Relaxed crystal structures

Tb2TeS2 (Immm), relaxed in r2SCAN+rVV10:
{"group": "Immm", "cell": {"a": 4.193, "b": 5.356, "c": 13.423}, "sites": [["Tb", "4i", 0, 0, 0.1665], ["Te", "2b", 0, 0.5, 0.5], ["S", "4j", 0.5, 0, 0.2976]]}

Dy4Te3S4 (C2/m), relaxed in r2SCAN+rVV10:
{"group": "C2/m", "cell": {"a": 6.693, "b": 13.771, "c": 6.68, "beta": 103.2}, "sites": [["Dy", "8j", 0.2394, 0.3394, 0.744], ["Te", "2a", 0, 0, 0], ["Te", "4i", 0.3673, 0, 0.6348], ["S", "4g", 0, 0.2824, 0], ["S", "4h", 0, 0.2113, 0.5]]}

Tl2TeS3 (Pnma), relaxed in r2SCAN+rVV10:
{"group": "Pnma", "cell": {"a": 8.087, "b": 13.494, "c": 5.981}, "sites": [["Tl", "8d", 0.1772, 0.079, 0.1879], ["Te", "4c", 0.3887, 0.25, 0.7431], ["S", "4c", 0.4242, 0.25, 0.3477], ["S", "8d", 0.0567, 0.1096, 0.6685]]}

Nd2TeS2 (P-3m1), relaxed in r2SCAN+rVV10:
{"group": "P-3m1", "cell": {"a": 4.629, "c": 7.744}, "sites": [["Nd", "2d", "1/3", "2/3", 0.2662], ["Te", "1a", 0, 0, 0], ["S", "2d", "1/3", "2/3", 0.6353]]}

CsAgTeS3 (P213), relaxed in r2SCAN+rVV10:
{"group": "P2_13", "cell": {"a": 9.23}, "sites": [["Cs", "4a", 0.3254, 0.3254, 0.3254], ["Ag", "4a", 0.0957, 0.0957, 0.0957], ["Te", "4a", 0.691, 0.691, 0.691], ["S", "12b", 0.0768, 0.6064, 0.2004]]}

K2TeS3 (Pnma), relaxed in r2SCAN+rVV10:
{"group": "Pnma", "cell": {"a": 8.232, "b": 13.306, "c": 6.181}, "sites": [["K", "8d", 0.189, 0.0827, 0.1655], ["Te", "4c", 0.3826, 0.25, 0.7305], ["S", "4c", 0.4218, 0.25, 0.3551], ["S", "8d", 0.0331, 0.1047, 0.6664]]}
